Relaxed crystal structures

BaCu3Ga5 (P6/mmm), relaxed in r2SCAN:
{"group": "P6/mmm", "cell": {"a": 4.838, "c": 8.918}, "sites": [["Ba", "1a", 0, 0, 0], ["Cu", "3g", 0.5, 0, 0.5], ["Ga", "1b", 0, 0, 0.5], ["Ga", "4h", "1/3", "2/3", 0.2528]]}

BaCu3Ga5 (I4mm), relaxed in r2SCAN:
{"group": "I4mm", "cell": {"a": 4.4, "c": 16.342}, "sites": [["Ba", "2a", 0, 0, 0], ["Cu", "2a", 0, 0, 0.5855], ["Ga", "2a", 0, 0, 0.4292], ["Ga", "4b", 0, 0.5, 0.1595], ["Ga", "4b", 0, 0.5, 0.335], ["Cu", "2a", 0, 0, 0.2428], ["Cu", "2a", 0, 0, 0.7521]]}

BaCu3Ga5 (Imm2), relaxed in r2SCAN:
{"group": "Imm2", "cell": {"a": 4.582, "b": 4.33, "c": 16.32}, "sites": [["Ba", "2a", 0, 0, 0], ["Ga", "2a", 0, 0, 0.5847], ["Ga", "2a", 0, 0, 0.4159], ["Cu", "2b", 0, 0.5, 0.1622], ["Cu", "2b", 0, 0.5, 0.6618], ["Cu", "2b", 0, 0.5, 0.3306], ["Ga", "2b", 0, 0.5, 0.8419], ["Ga", "2a", 0, 0, 0.2334], ["Ga", "2a", 0, 0, 0.7508]]}

BaCu3Ga5 (P21/m), relaxed in r2SCAN:
{"group": "P2_1/m", "cell": {"a": 4.548, "b": 4.36, "c": 64.08, "beta": 89.89}, "sites": [["Cu", "2e", 0.3399, 0.25, -0.0001], ["Ga", "2e", 0.8348, 0.25, 0.0198], ["Cu", "2e", 0.1618, 0.75, 0.0196], ["Cu", "2e", 0.3405, 0.25, 0.0395], ["Cu", "2e", 0.6593, 0.75, 0.0395], ["Cu", "2e", 0.8377, 0.25, 0.0593], ["Ga", "2e", 0.1649, 0.75, 0.059], ["Cu", "2e", 0.3395, 0.25, 0.0788], ["Cu", "2e", 0.6618, 0.75, 0.0791], ["Ga", "2e", 0.8324, 0.25, 0.099], ["Cu", "2e", 0.1636, 0.75, 0.0981], ["Cu", "2e", 0.3299, 0.25, 0.1182], ["Cu", "2e", 0.6574, 0.75, 0.1185], ["Cu", "2e", 0.8314, 0.25, 0.1387], ["Cu", "2e", 0.161, 0.75, 0.1364], ["Ga", "2e", 0.3284, 0.25, 0.1573], ["Ga", "2e", 0.724, 0.75, 0.1588], ["Ba", "2e", 0.7579, 0.25, 0.201], ["Ga", "2e", 0.2357, 0.75, 0.1805], ["Ga", "2e", 0.2616, 0.75, 0.222], ["Ga", "2e", 0.2545, 0.25, 0.2443], ["Ga", "2e", 0.7609, 0.75, 0.2437], ["Ba", "2e", 0.255, 0.75, 0.2866], ["Ga", "2e", 0.7535, 0.25, 0.2661], ["Ga", "2e", 0.7546, 0.25, 0.3072], ["Ga", "2e", 0.254, 0.25, 0.329], ["Ga", "2e", 0.7541, 0.75, 0.3296], ["Ba", "2e", 0.7531, 0.25, 0.372], ["Ga", "2e", 0.2537, 0.75, 0.3514], ["Ga", "2e", 0.2525, 0.75, 0.3925], ["Ga", "2e", 0.2523, 0.25, 0.4149], ["Ga", "2e", 0.752, 0.75, 0.4144], ["Ba", "2e", 0.2511, 0.75, 0.4573], ["Ga", "2e", 0.7518, 0.25, 0.4367], ["Ga", "2e", 0.7507, 0.25, 0.4779], ["Ga", "2e", 0.2501, 0.25, 0.4997]]}

BaCu3Ga5 (R-3m), relaxed in r2SCAN:
{"group": "R-3m", "cell": {"a": 9.466, "c": 12.58}, "sites": [["Ba", "6c", 0, 0, 0.3284], ["Ga", "3a", 0, 0, 0], ["Ga", "9d", 0.5, 0, 0.5], ["Cu", "18f", 0.2726, 0, 0], ["Ga", "18h", 0.4955, 0.5045, 0.1597]]}

Ba2Cu6Ga11 (R-3m), relaxed in r2SCAN:
{"group": "R-3m", "cell": {"a": 9.437, "c": 12.949}, "sites": [["Ba", "6c", 0, 0, 0.3406], ["Ga", "6c", 0, 0, 0.0946], ["Ga", "9d", 0.5, 0, 0.5], ["Cu", "18f", 0.2756, 0, 0], ["Ga", "18h", 0.499, 0.501, 0.1597]]}

BaCu3Ga5 (P4/mbm), relaxed in r2SCAN:
{"group": "P4/mbm", "cell": {"a": 8.563, "c": 17.51}, "sites": [["Ba", "4e", 0, 0, 0.1635], ["Ba", "4h", 0.2535, 0.7535, 0.5], ["Cu", "8i", 0.0573, 0.2114, 0], ["Ga", "8k", 0.184, 0.684, 0.0762], ["Cu", "8k", 0.3969, 0.8969, 0.1103], ["Cu", "8k", 0.1102, 0.6102, 0.2135], ["Ga", "8k", 0.3129, 0.8129, 0.238], ["Ga", "16l", 0.2433, 0.0249, 0.3353], ["Ga", "4e", 0, 0, 0.4203], ["Ga", "4f", 0, 0.5, 0.4189]]}

BaCu6Ga6 (P4/mbm), relaxed in r2SCAN:
{"group": "P4/mbm", "cell": {"a": 8.352, "c": 11.97}, "sites": [["Ba", "4e", 0, 0, 0.2396], ["Cu", "8i", 0.0613, 0.214, 0], ["Ga", "8k", 0.1813, 0.6813, 0.1143], ["Cu", "8k", 0.395, 0.895, 0.1684], ["Cu", "8k", 0.1149, 0.6149, 0.3239], ["Ga", "8k", 0.3214, 0.8214, 0.3573], ["Ga", "8j", 0.2235, 0.0464, 0.5]]}

BaCu3Ga5 (P21/c), relaxed in r2SCAN:
{"group": "P2_1/c", "cell": {"a": 6.213, "b": 37.365, "c": 6.561, "beta": 120.03}, "sites": [["Ba", "4e", 0.1489, 0.2083, 0.0655], ["Ba", "4e", 0.1605, 0.1166, 0.5704], ["Cu", "4e", 0.0181, 0.5264, 0.8529], ["Cu", "4e", 0.179, 0.0698, 0.0399], ["Cu", "4e", 0.2314, 0.0053, 0.1118], ["Cu", "4e", 0.2657, 0.56, 0.7029], ["Cu", "4e", 0.3496, 0.5921, 0.417], ["Cu", "4e", 0.359, 0.0216, 0.5219], ["Ga", "4e", 0.0638, 0.5382, 0.2665], ["Ga", "4e", 0.0899, 0.7059, 0.0613], ["Ga", "4e", 0.1041, 0.6219, 0.5751], ["Ga", "4e", 0.3437, 0.6621, 0.43], ["Ga", "4e", 0.3443, 0.6651, 0.929], ["Ga", "4e", 0.3474, 0.7488, 0.9324], ["Ga", "4e", 0.3971, 0.1264, 0.2051], ["Ga", "4e", 0.3995, 0.2062, 0.7003], ["Ga", "4e", 0.4087, 0.5588, 0.12], ["Ga", "4e", 0.4302, 0.034, 0.9058]]}
